Relaxed surfaces of La3SnSi (I4/mcm)

Miller indices refer to the conventional cell with roughly a = 12.2 Å, c = 15.8 Å. A slab's termination, or an adsorbate's site, needn't be the most stable one. Unless it was free, the lattice is the bulk crystal's, which may come from another functional.

A (101) slab (48 La, 16 Si and 16 Sn atoms, net moment 6.4 μB), relaxed in r2SCAN+rVV10 with the first 42 atoms held:
80
Lattice="11.8135 0 0 5.4661 10.4729 0 0 0 34.5986" pbc="T T F"
La 4.113 5.235 12.168
Si 3.614 2.191 12.69
La 12.498 3.158 13.213
La 6.544 3.032 13.398
La 7.54 6.804 13.606
La 11.088 6.72 13.73
Sn 12.775 10.255 13.936
Si 9.521 4.063 13.964
La 15.926 8.718 14.537
La 9.41 10.121 14.484
Sn 13.961 5.949 14.863
Si 0.881 0.534 15.126
Sn 5.081 5.592 15.388
La 3.116 2.823 15.714
La 9.632 1.421 15.767
Sn 6.267 1.286 16.315
Si 9.521 7.478 16.287
La 7.954 4.821 16.522
La 11.502 4.737 16.645
La 12.498 8.509 16.853
La 6.544 8.383 17.038
Si 15.428 9.351 17.561
La 14.93 6.306 18.084
La 12.063 1.086 18.268
La 4.055 0.223 18.476
La 5.622 3.407 18.6
Si 2.541 3.248 18.834
Sn 9.536 3.267 18.806
La 7.86 0.347 19.354
La 9.632 6.772 19.407
Sn 6.267 6.311 19.734
Si 12.695 7.694 19.996
Sn 7.309 9.077 20.258
La 12.063 4.569 20.637
La 15.758 8.616 20.585
Sn 10.387 1.648 21.186
Si 5.569 1.668 21.157
La 2.488 1.508 21.392
La 4.055 4.692 21.516
La 7.86 3.83 21.724
La 10.46 9.082 21.908
Si 9.962 6.038 22.431
Si 9.433 5.376 8.115
La 8.333 2.599 8.414
La 11.105 7.735 8.52
La 16.765 9.937 8.829
La 15.153 7.261 8.97
Sn 8.559 9.826 9.066
Si 13.617 9.899 9.21
La 7.051 6.755 9.355
La 3.309 2.703 9.758
Sn 11.728 2.438 9.944
Si 6.368 3.828 10.319
Sn 12.919 5.156 10.305
La 5.69 0.636 10.891
La 9.505 4.752 10.968
Sn 9.49 8.221 11.372
Si 4.765 8.28 11.435
La 13.375 8.035 11.638
La 9.542 0.802 11.723
La 6.996 10.411 12.024
La 7.047 7.076 22.97
La 12.891 6.872 23.117
La 8.415 0.129 23.328
La 0.22 0.009 23.443
Sn 1.905 3.642 23.735
Si 15.838 7.825 23.673
La 4.963 2.028 24.142
La 10.393 3.475 24.164
Si 7.189 4.405 24.837
Sn 8.504 9.706 24.852
Sn 11.449 9.48 25.196
La 9.628 6.557 25.367
La 4.255 5.289 25.542
Si 10.325 0.786 25.89
Sn 12.71 5.174 26.077
La 5.572 8.643 26.15
La 14.335 8.459 26.286
La 1.385 1.925 26.427
La 7.606 1.96 26.5

A (112) slab (48 La, 16 Si and 16 Sn atoms, net moment 11.1 μB), relaxed in r2SCAN+rVV10 with the first 33 atoms held:
80
Lattice="11.8135 0 0 0 17.3188 0 0 0 27.2709" pbc="T T F"
Sn 2.147 12.989 11.555
La 0.684 9.753 11.761
La 0.684 16.225 11.761
Si 3.614 0 11.872
La 9.521 1.627 11.872
La 9.521 7.032 11.872
Si 3.614 8.659 11.872
Si 9.521 10.924 11.872
Si 9.521 15.054 11.872
La 6.544 9.753 11.984
La 6.544 16.225 11.984
Sn 5.081 12.989 12.189
La 1.513 2.224 12.529
La 1.513 6.436 12.529
Sn 4.04 4.33 13.311
Si 11.035 4.33 13.277
La 7.954 4.33 13.561
La 7.954 12.989 13.561
La 11.502 12.989 13.71
La 3.116 10.883 14.017
La 3.116 15.095 14.017
Sn 7.309 1.291 14.256
Sn 7.309 7.368 14.256
Si 0.881 0 14.817
La 3.944 1.094 14.786
La 3.944 7.566 14.786
Si 0.881 8.659 14.817
La 9.632 9.753 14.849
La 9.632 16.225 14.849
Sn 6.267 9.95 15.378
Sn 6.267 16.028 15.378
La 10.46 2.224 15.618
La 10.46 6.436 15.618
La 8.609 2.265 8.214
La 8.609 6.394 8.214
La 5.849 4.33 8.336
Sn 0.948 10.073 8.455
Sn 0.948 15.905 8.455
La 9.354 9.894 8.981
La 9.354 16.084 8.981
Si 6.59 0.234 9.104
La 3.188 1.091 9.105
La 3.188 7.568 9.105
Si 6.59 8.426 9.104
Sn 11.639 1.149 9.388
Sn 11.639 7.51 9.388
La 11.363 12.989 9.703
La 3.967 10.778 9.751
La 3.967 15.2 9.751
La 11.404 4.33 10.079
Sn 3.098 4.33 10.183
La 7.803 12.989 10.206
Si 8.113 4.33 10.43
La 5.694 2.304 11.303
La 5.694 6.356 11.303
La 2.09 4.33 15.864
La 5.632 12.989 16.047
La 5.707 4.33 16.273
Si 2.536 12.989 16.295
Sn 9.611 12.989 16.339
La 0.365 10.806 17.079
La 0.365 15.172 17.079
Sn 8.622 4.33 17.536
La 7.148 1.258 17.62
Si 3.915 2.142 17.64
Si 3.915 6.517 17.64
La 7.148 7.402 17.62
La 0.937 1.041 17.734
La 0.937 7.618 17.734
Si 9.795 8.768 17.69
Si 9.795 17.21 17.69
La 4.222 10.004 17.976
La 4.222 15.974 17.976
Sn 11.585 4.33 18.062
La 8.077 11.029 18.546
La 8.077 14.949 18.546
Si 5.43 12.989 18.928
Sn 10.694 12.989 19.118
La 2.971 4.33 19.343
La 2.465 12.989 19.293

A (411) slab (96 La, 32 Si and 32 Sn atoms, net moment 6.6 μB), relaxed in r2SCAN+rVV10 with the first 66 atoms held:
160
Lattice="20.2056 0 0 4.7416 20.421 0 0 0 26.9071" pbc="T T F"
Sn 18.81 1.465 11.271
La 10.52 5.943 11.264
La 12.965 8.935 11.367
La 15.099 12.155 11.541
Si 3.857 14.243 11.505
La 21.49 7.029 11.605
Sn 19.84 16.693 11.553
La 13.653 17.441 11.581
La 12.622 2.095 11.676
La 16.367 3.598 11.692
Si 21.236 10.267 11.785
La 5.9 16.936 11.879
La 9.644 18.438 11.895
La 8.614 3.093 11.989
Sn 2.426 3.841 12.018
La 7.168 8.379 12.03
La 20.982 13.504 11.966
Si 18.41 6.291 12.066
La 9.301 11.599 12.204
La 11.747 14.591 12.307
Sn 23.662 19.068 12.299
La 18.139 9.466 12.371
La 17.397 18.682 12.428
Sn 13.636 5.226 12.454
Si 18.04 12.59 12.516
Sn 9.925 0.033 12.735
La 1.551 0.454 12.661
La 5.262 5.529 12.755
Si 10.248 8.721 12.83
La 6.574 13.581 12.827
Si 14.844 14.913 13.246
Si 14.699 0.684 13.661
La 19.685 3.876 13.736
La 23.115 16.245 13.664
La 3.19 8.952 13.831
Sn 15.023 9.372 13.757
Sn 11.312 4.179 14.038
Si 11.649 17.236 13.976
La 12.291 11.144 14.064
La 11.55 20.361 14.12
Sn 6.026 10.758 14.192
La 17.942 15.235 14.184
La 20.388 18.228 14.288
Si 6.537 3.114 14.425
La 17.779 1.026 14.462
Sn 2.315 5.564 14.473
La 16.333 6.312 14.502
La 8.707 16.322 14.526
La 20.045 11.388 14.596
La 3.584 12.89 14.613
Si 8.453 19.559 14.706
La 8.58 5.807 14.799
La 12.325 7.31 14.816
La 3.457 2.376 14.886
La 16.036 12.385 14.91
Sn 9.849 13.134 14.939
Si 5.627 15.583 14.987
La 14.59 17.671 14.95
La 11.982 0.47 15.125
La 14.428 3.462 15.228
Sn 6.137 7.94 15.22
La 20.078 7.554 15.348
La 5.355 18.758 15.292
Si 0.515 1.461 15.436
Sn 21.058 14.519 15.374
La 8.973 9.746 15.581
Sn 4.845 11.145 8.004
La 16.742 1.63 8.143
La 13.497 10.512 8.116
La 13.471 18.275 8.116
La 9.503 5.701 8.211
Si 4.715 2.438 8.283
Sn 21.42 6.136 8.292
La 9.956 19.984 8.335
Sn 16.09 12.529 8.405
Si 21.885 19.108 8.427
La 22.663 13.207 8.535
La 7.866 17.187 8.546
La 18.938 18.241 8.547
La 7.594 2.999 8.554
Sn 12.365 7.302 8.602
La 13.422 4.117 8.776
Si 16.526 4.654 8.826
La 6.208 8.144 8.779
La 9.83 13.318 8.842
La 13.463 14.271 8.868
La 18.407 7.159 8.968
La 1.95 2.173 9.094
La 2.248 9.171 9.093
La 5.893 14.102 9.122
Sn 19.967 15.001 9.126
La 24.69 19.68 9.108
Si 13.992 0.999 9.165
La 10.855 0.376 9.322
La 4.183 5.232 9.315
Sn 11.056 16.456 9.329
Sn 16.406 9.804 9.419
Si 15.961 17.714 9.501
Si 10.588 3.338 9.61
Sn 7.265 11.121 9.738
La 19.085 11.716 9.785
La 22.774 16.623 9.771
La 19.367 4.298 9.884
La 10.184 9.494 9.872
Si 7.519 19.776 10.085
Si 7.327 5.539 10.361
La 15.506 6.947 10.478
Sn 7.616 0.076 10.612
Si 12.053 11.925 10.563
La 16.981 15.014 10.66
Si 4.234 7.909 10.987
Sn 8.634 15.311 11.141
La 20.769 20.023 11.089
La 4.136 11.034 11.238
La 4.948 1.885 11.282
Sn 17.373 9.336 15.916
La 12.681 14.804 15.854
Si 17.609 17.921 15.906
La 9.455 2.449 16.02
Si 17.626 3.852 16.135
Si 22.154 10.005 16.421
La 5.61 5.11 16.629
La 7.03 13.035 16.578
La 19.497 20.343 16.629
La 10.593 18.055 16.66
Sn 22.411 18.801 16.776
Si 14.378 6.067 16.881
Si 13.766 12.131 17.029
La 20.773 4.145 17.142
Sn 18.613 13.419 17.132
Sn 13.248 20.019 17.072
La 14.121 9.032 17.168
La 2.449 0.245 17.344
La 23.594 15.806 17.287
La 2.826 7.173 17.443
Si 11.031 8.378 17.411
Sn 9.684 14.861 17.403
La 6.544 2.249 17.514
La 5.003 10.187 17.499
La 16.192 15.566 17.609
La 19.771 16.573 17.612
La 18.819 1.267 17.725
Si 8.445 4.74 17.677
La 11.549 5.273 17.72
Sn 12.587 2.102 17.895
La 17.368 6.384 17.944
La 6.511 15.948 17.943
La 10.79 11.606 18.016
Si 4.428 13.182 17.984
La 21.762 12.576 18.067
Sn 13.567 17.309 18.09
Sn 3.534 3.259 18.19
La 19.781 9.752 18.223
Si 7.892 10.654 18.178
La 15.453 3.703 18.284
Si 20.262 6.892 18.296
La 16.292 11.559 18.396
La 16.171 19.322 18.367
La 8.279 7.727 18.452
Sn 4.714 18.647 18.522

A (323) slab (96 La, 32 Si and 32 Sn atoms, net moment 14.6 μB), relaxed in r2SCAN+rVV10 with the first 66 atoms held:
160
Lattice="20.2056 0 0 2.6806 20.7922 0 0 0 26.9579" pbc="T T F"
La 5.262 3.883 11.39
La 6.808 14.377 11.382
La 19.951 19.46 11.455
Si 16.64 8.09 11.58
Si 2.826 18.611 11.646
La 11.982 13.293 11.721
Sn 9.925 15.723 11.726
La 15.974 17.585 11.691
La 16.333 2.023 11.842
La 4.325 7.238 11.776
Si 7.422 6.256 11.922
La 18.717 10.489 12.002
La 10.52 5.274 12.068
Sn 7.6 17.581 12.118
La 5.543 20.011 12.123
Si 14.699 14.693 12.198
La 21.757 15.719 12.153
Si 18.41 4.422 12.264
La 17.779 13.844 12.388
La 9.582 8.629 12.454
La 10.717 18.927 12.462
La 6.264 10.689 12.553
Si 20.721 12.806 12.639
Sn 1.209 8.277 12.697
Sn 12.529 10.325 12.733
La 12.325 1.533 12.766
La 20.078 0.965 12.909
La 1.285 4.741 13.074
La 15.693 5.602 13.155
Sn 6.137 1.02 13.312
Sn 18.81 16.901 13.401
Si 13.814 19.357 13.356
La 9.254 12.32 13.557
La 3.457 13.181 13.638
La 4.869 16.957 13.804
La 12.622 16.389 13.947
Sn 12.418 7.597 13.98
Sn 3.533 9.644 14.015
Si 4.226 5.115 14.073
La 18.683 7.232 14.16
La 7.168 4.078 14.324
La 15.365 9.293 14.258
La 16.911 19.787 14.251
Si 6.537 13.5 14.448
Si 10.248 3.228 14.515
Sn 17.347 0.34 14.594
La 3.19 2.202 14.559
La 14.428 12.647 14.645
La 22.085 18.703 14.59
La 6.231 7.432 14.71
Si 17.525 11.666 14.79
La 20.622 10.684 14.936
La 8.614 15.899 14.871
La 8.973 0.336 15.022
Sn 15.023 2.199 14.986
La 12.965 4.628 14.991
Si 8.307 9.831 15.132
Si 4.596 20.103 15.066
La 18.139 3.544 15.33
La 19.685 14.038 15.323
La 7.676 19.253 15.257
La 16.367 16.099 15.421
Si 10.618 18.216 15.508
La 2.222 6.942 15.634
Sn 11.312 13.687 15.565
Sn 2.426 15.734 15.601
La 8.536 1.086 7.648
La 5.259 5.561 8.035
La 3.536 2.192 8.079
Sn 6.022 19.617 8.324
La 12.369 5.423 8.373
Sn 15.153 17.743 8.354
Si 7.124 15.023 8.494
La 9.828 13.924 8.626
La 16.886 9.04 8.714
La 17.999 19.157 8.715
Si 6.436 2.811 8.822
La 5.628 12.334 8.811
La 2.148 8.2 8.871
Sn 20.005 10.281 8.862
La 14.433 1.826 9.045
Si 12.908 13.214 8.98
La 8.62 17.563 8.961
La 21.579 17.857 9.044
La 15.758 14.679 9.108
Si 17.72 0.815 9.211
La 8.554 5.03 9.277
La 11.537 10.362 9.31
Sn 17.786 12.134 9.303
La 3.15 20.72 9.301
Sn 11.037 2.633 9.381
La 19.584 3.315 9.598
Sn 2.475 5.039 9.649
La 7.599 8.315 9.573
Si 4.737 9.407 9.607
La 4.758 16.795 9.637
Si 10.969 19.722 9.577
Si 10.705 7.41 9.721
La 20.825 13.545 9.708
La 12.472 16.541 9.68
La 16.666 5.48 9.905
La 5.579 0.174 10.184
La 13.982 20.125 10.178
Sn 18.916 16.349 10.274
Sn 8.621 11.43 10.363
La 19.303 6.872 10.551
Si 3.756 13.927 10.571
La 14.967 11.491 10.819
La 13.589 7.662 10.896
Sn 2.254 2.221 11.089
Sn 13.71 4.24 11.07
La 2.464 11.003 11.112
Si 16.967 20.546 11.124
La 8.544 1.763 11.239
La 11.399 10.217 15.749
La 5.615 10.998 15.945
La 9.991 6.476 15.987
Si 0.904 4.097 16.161
Sn 16.257 6.467 16.221
Sn 6.028 1.546 16.379
La 19.392 17.755 16.535
La 13.639 18.573 16.507
Si 14.301 10.564 16.915
Sn 2.216 12.904 16.913
La 4.074 4.33 16.982
La 20.184 1.177 17.097
La 12.456 1.401 17.059
Si 16.663 18.975 17.115
La 17.293 9.528 17.246
La 5.311 14.446 17.24
Si 20.366 8.802 17.336
Sn 13.922 15.221 17.291
Sn 7.15 5.744 17.393
La 8.799 12.368 17.417
La 16.485 12.856 17.439
La 4.333 17.963 17.413
Si 7.274 16.959 17.475
La 9.197 3.236 17.593
La 10.589 16.097 17.643
La 3.255 0.243 17.665
Si 11.979 4.696 17.712
La 16.344 0.372 17.756
Sn 4.84 7.449 17.765
La 13.336 7.784 17.803
Si 18.503 15.145 17.901
La 9.561 19.496 17.955
La 19.175 5.732 18.104
Si 17.822 2.889 18.184
La 15.099 4.042 18.234
La 3.064 9.992 18.198
Sn 9.755 0.13 18.338
La 7.824 8.893 18.313
Sn 21.673 19.091 18.372
Si 10.564 10.089 18.532
La 12.598 12.303 18.511
La 19.959 11.664 18.558
La 21.419 15.726 18.606
Sn 5.96 11.637 18.938
La 16.361 16.827 19.034
Sn 16.225 6.971 19.081

A (101) slab (48 La, 16 Si and 16 Sn atoms, net moment 3.9 μB), relaxed in r2SCAN+rVV10 with the first 44 atoms held:
80
Lattice="11.8135 0 0 5.4661 10.4729 0 0 0 34.9368" pbc="T T F"
La 13.42 8.134 12.174
La 9.521 0.845 12.298
La 6.979 10.455 12.506
La 4.113 5.235 12.69
Si 3.614 2.191 13.213
La 12.498 3.158 13.736
La 6.544 3.032 13.921
La 7.54 6.804 14.129
La 11.088 6.72 14.252
Si 9.521 4.063 14.487
Sn 12.775 10.255 14.458
La 9.41 10.121 15.007
La 15.926 8.718 15.06
Sn 13.961 5.949 15.386
Si 0.881 0.534 15.648
Sn 5.081 5.592 15.911
La 3.116 2.823 16.237
La 9.632 1.421 16.29
Sn 6.267 1.286 16.838
Si 9.521 7.478 16.81
La 7.954 4.821 17.044
La 11.502 4.737 17.168
La 12.498 8.509 17.376
La 6.544 8.383 17.561
Si 15.428 9.351 18.084
La 14.93 6.306 18.606
La 12.063 1.086 18.791
La 4.055 0.223 18.999
La 5.622 3.407 19.123
Sn 9.536 3.267 19.329
Si 2.541 3.248 19.357
La 7.86 0.347 19.877
La 9.632 6.772 19.93
Sn 6.267 6.311 20.256
Si 12.695 7.694 20.519
Sn 7.309 9.077 20.781
La 15.758 8.616 21.108
La 12.063 4.569 21.16
Sn 10.387 1.648 21.709
Si 5.569 1.668 21.68
La 2.488 1.508 21.915
La 4.055 4.692 22.039
La 7.86 3.83 22.246
La 10.46 9.082 22.431
La 11.98 4.279 7.973
Si 9.445 5.364 8.483
La 8.36 2.529 8.936
La 11.108 7.815 9.022
La 16.795 9.97 9.239
La 14.971 7.11 9.27
Sn 8.526 9.865 9.555
Si 13.629 9.887 9.693
La 7.01 6.782 9.927
La 3.309 2.741 10.271
Sn 11.687 2.373 10.533
Si 6.425 3.833 10.852
Sn 12.92 5.235 10.978
La 5.65 0.674 11.407
La 9.521 4.776 11.47
Sn 9.473 8.236 11.884
Si 4.756 8.264 11.869
Si 9.955 6.011 22.996
La 7.05 7.078 23.472
La 12.903 6.844 23.641
La 0.296 0.023 23.871
La 8.461 0.177 23.977
Si 15.827 7.867 24.204
Sn 1.89 3.591 24.272
La 5.083 1.966 24.796
La 10.269 3.425 24.804
Si 6.974 4.393 25.181
Sn 8.518 9.683 25.409
Sn 11.452 9.297 25.578
La 9.614 6.527 25.887
La 4.193 5.334 26.06
Si 10.561 0.704 26.365
Sn 12.676 5.113 26.601
La 5.649 8.58 26.689
La 14.325 8.594 26.835
La 1.427 1.856 26.982

A (211) slab (96 La, 32 Si and 32 Sn atoms, net moment 19 μB), relaxed in r2SCAN+rVV10 with the first 58 atoms held:
160
Lattice="20.2056 0 0 -5.3612 23.0107 0 0 0 26.0079" pbc="T T F"
Si 16.64 8.04 11.15
Si 13.959 19.546 11.15
La 1.879 5.305 11.155
La -0.802 16.811 11.155
La 13.56 7.209 11.408
La 10.879 18.714 11.408
Si 10.618 6.185 11.708
Si 7.937 17.69 11.708
Sn 12.418 10.398 11.818
Sn 9.737 21.903 11.818
La 4.325 8.173 12.014
La 6.231 11.114 12.036
La 1.644 19.679 12.014
La 3.55 22.619 12.036
La 15.974 2.332 12.056
Sn 7.6 2.758 12.092
La 13.293 13.837 12.056
Sn 4.92 14.263 12.092
La -1.523 10.55 12.195
La -4.203 22.056 12.195
La -0.849 7.065 12.261
La -3.529 18.57 12.261
La 4.903 0.494 12.592
La 2.222 11.999 12.592
La 4.869 4.393 12.839
La 2.189 15.899 12.839
Sn 18.81 3.987 12.864
Sn 16.129 15.493 12.864
Si 7.422 8.247 13.004
Si 4.742 19.752 13.004
Sn 18.921 1.001 13.144
Sn 16.24 12.506 13.144
La 12.656 0.595 13.169
La 9.975 12.1 13.169
La 12.622 4.494 13.416
La 9.942 15.999 13.416
La 15.693 9.429 13.747
La 13.012 20.934 13.747
La 16.367 5.943 13.813
La 13.686 17.448 13.813
Sn 9.925 2.23 13.916
Sn 7.244 13.736 13.916
La 1.551 2.656 13.951
La 8.614 5.379 13.972
La 10.52 8.32 13.994
La -1.129 14.161 13.951
La 5.933 16.885 13.972
La 7.839 19.825 13.994
Sn 2.426 6.096 14.19
Sn -0.254 17.601 14.19
Si 4.226 10.308 14.3
Si 1.546 21.814 14.3
La 1.285 9.284 14.6
La -1.396 20.79 14.6
Si -1.796 8.453 14.858
La 12.965 11.188 14.853
Si -4.476 19.958 14.858
La 10.285 22.693 14.853
La 6.654 12.343 8.065
La 9.144 0.954 8.177
Sn 8.874 4.165 8.188
Sn 6.285 15.556 8.176
La 0.154 15.39 8.339
La 2.746 4.01 8.473
La 2.467 7.865 8.498
La -0.166 19.311 8.498
Sn -0.192 5.637 8.697
La 6.222 8.247 8.679
Sn -2.801 16.976 8.674
La 3.507 19.81 8.677
La -4.147 19.974 8.908
La 3.468 0.185 8.967
La 11.598 5.907 8.97
La -1.416 8.538 8.953
Sn 12.405 9.286 9.042
La 0.853 11.657 8.994
La 8.934 17.398 8.963
Sn 9.7 20.774 9.048
Si -4.77 22.783 9.048
La 14.122 1.084 9.215
La 11.465 12.594 9.224
La 5.942 3.128 9.318
La 3.429 14.318 9.318
Si 17.052 2.015 9.359
Sn 4.109 10.739 9.412
Si 14.458 13.466 9.379
Sn 1.38 22.159 9.469
La 16.786 5.005 9.698
La 14.164 16.492 9.752
Si 1.947 17.432 9.837
Si 4.606 5.998 9.851
La 12.577 22.185 9.916
La 15.196 10.675 10.016
Si 11.237 0.287 10.054
La -0.282 2.435 10.087
Si 8.615 11.785 10.101
La -2.914 13.84 10.109
Si 13.851 4.116 10.496
Si 11.199 15.619 10.493
La 9.499 8.975 10.687
La 5.022 17.457 10.708
La 6.806 20.484 10.68
La 10.731 3.218 10.808
La 7.698 5.998 10.762
La 8.066 14.705 10.816
Si 0.282 13.887 11.016
Si 3.024 2.409 11.055
Sn 1.17 9.163 11.121
Sn -1.503 20.656 11.093
Sn 13.667 7.343 14.915
Sn 10.994 18.836 14.887
Si 14.501 2.579 14.953
Si 11.882 14.112 14.992
La 6.794 1.77 15.199
La 4.098 13.294 15.192
La 4.466 22.001 15.246
La 5.358 7.515 15.328
La 7.142 10.541 15.3
La 2.665 19.024 15.321
Si 3.674 0.872 15.512
Si 0.965 12.38 15.515
La 17.807 2.553 15.921
La 15.078 14.159 15.899
Si 3.549 16.214 15.907
Si 6.288 4.701 15.954
La -3.032 17.324 15.991
La -0.414 5.814 16.092
Si 10.217 10.567 16.171
Si 7.558 22.001 16.157
La -2 11.507 16.255
La -4.623 22.993 16.31
Sn 10.783 5.84 16.539
Si 0.473 2.973 16.648
Si -2.294 14.533 16.629
Sn 8.055 17.26 16.596
La 11.583 1.86 16.689
La 8.735 13.68 16.69
La 3.403 3.904 16.793
La 0.699 15.404 16.784
La 14.057 4.803 17.041
Si 16.933 5.216 16.96
Sn 2.464 7.225 16.96
La 3.23 10.601 17.045
La 11.311 16.342 17.014
Sn -0.241 18.713 16.966
La 0.566 22.092 17.037
La 16.311 8.025 17.1
La 13.579 19.461 17.054
La 8.657 8.189 17.331
Sn 14.965 11.023 17.334
La 5.942 19.752 17.329
Sn 12.356 22.362 17.311
La 14.779 0.978 17.535
La 12.329 8.688 17.51
La 9.697 20.133 17.51
La 12.01 12.609 17.669
Sn 8.651 0.823 17.82
La 8.381 4.034 17.831
Sn 5.879 12.443 17.832
La 5.51 15.656 17.943

A (310) slab (72 La, 24 Si and 24 Sn atoms, net moment 10.8 μB), relaxed in r2SCAN+rVV10 with the first 46 atoms held:
120
Lattice="16.0716 0 0 -8.0358 19.363 0 0 0 28.2176" pbc="T T F"
La 5.929 13.991 11.765
La 10.143 13.991 11.765
La -2.107 5.773 12.166
La 2.107 5.773 12.166
La -2.107 15.507 12.27
La 2.107 15.507 12.27
Si 0 0.089 12.652
Sn -3.253 12.195 12.884
Sn 3.253 12.195 12.884
La 0 18.882 12.937
Sn -3.253 18.581 13.088
Sn 3.253 18.581 13.088
La 0 12.346 13.185
Si 8.036 2.86 13.576
La 5.929 10.223 13.649
La 10.143 10.223 13.649
La 5.929 5.267 13.681
La 10.143 5.267 13.681
Si 0 7.745 13.665
Si 4.018 7.745 13.665
Si 8.036 7.745 13.665
Si 12.054 7.745 13.665
Si 8.036 12.631 13.755
La 0 3.145 14.146
Sn -4.783 16.272 14.243
Sn 4.783 16.272 14.243
Sn 3.253 3.295 14.447
Sn 12.819 3.295 14.447
La 8.036 15.971 14.393
Si 0 15.401 14.678
La -5.929 19.347 15.06
La 5.929 19.347 15.06
La -2.107 9.718 15.165
La 2.107 9.718 15.165
La 5.929 1.5 15.565
La 10.143 1.5 15.565
La -2.107 6.246 15.638
La 2.107 6.246 15.638
La -2.303 13.554 15.601
La 2.303 13.554 15.601
La 5.732 13.554 15.601
La 10.339 13.554 15.601
La -2.107 17.39 16.038
La 2.107 17.39 16.038
La 5.929 7.761 16.143
La 10.143 7.761 16.143
La -5.951 16.863 8.073
La 5.951 16.863 8.073
La 2.416 3.763 8.515
La 13.655 3.763 8.515
La 6.092 13.767 8.509
La 9.979 13.767 8.509
Sn 3.253 0.479 8.974
Sn 12.819 0.479 8.974
La 0 6.805 9.027
Sn 3.197 6.883 9.238
Sn 12.874 6.883 9.238
La -2.099 17.864 9.489
La 2.099 17.864 9.489
La 0 0.893 9.673
La -2.085 13.115 9.657
La 2.085 13.115 9.657
Si -4.006 15.495 9.801
Si 4.006 15.495 9.801
Si 0 15.572 10.031
Si 8.036 15.653 9.989
Si 8.036 0.777 10.174
Si 0 11.039 10.308
Si 0 3.963 10.445
Sn 4.862 4.789 10.407
Sn 11.209 4.789 10.407
La 8.036 3.877 10.47
Sn 4.759 11.123 10.509
La 8.036 11.103 10.538
Sn 11.312 11.123 10.509
La 5.851 7.837 11.188
La 10.221 7.837 11.188
La -5.881 17.567 11.323
La 5.881 17.567 11.323
La 5.468 1.862 11.497
La 10.604 1.862 11.497
La -2.1 9.254 11.529
La 2.1 9.254 11.529
La 2.071 1.982 11.671
La 14.001 1.982 11.671
Si 0 11.593 16.705
Sn 4.793 10.788 16.892
Sn 11.279 10.788 16.892
La 8.036 4.72 16.989
Sn 4.785 4.569 17.093
Sn 11.287 4.569 17.093
Si 8.036 14.704 17.175
Si 8.036 19.15 17.282
Si 0 4.734 17.403
La 8.036 10.983 17.402
Si 4.075 0.026 17.556
Si 11.996 0.026 17.556
Si 8.036 0.264 17.558
La 2.095 2.298 17.617
La 13.976 2.298 17.617
La 0 14.595 17.628
La -5.9 16.933 17.814
La 5.9 16.933 17.814
Sn -3.264 8.496 18.209
Sn 3.264 8.496 18.209
La 0 8.585 18.204
Si 8.036 7.835 18.265
Sn -3.211 15.028 18.384
Sn 3.211 15.028 18.384
La -2.371 11.747 18.762
La 2.371 11.747 18.762
La 6.005 2.23 19.143
La 10.067 2.23 19.143
La -2.224 5.616 19.222
La 2.224 5.616 19.222
La -1.986 17.989 19.219
La 1.986 17.989 19.219
La 5.983 6.416 19.746
La 10.089 6.416 19.746
Si 8.036 4.265 20.006
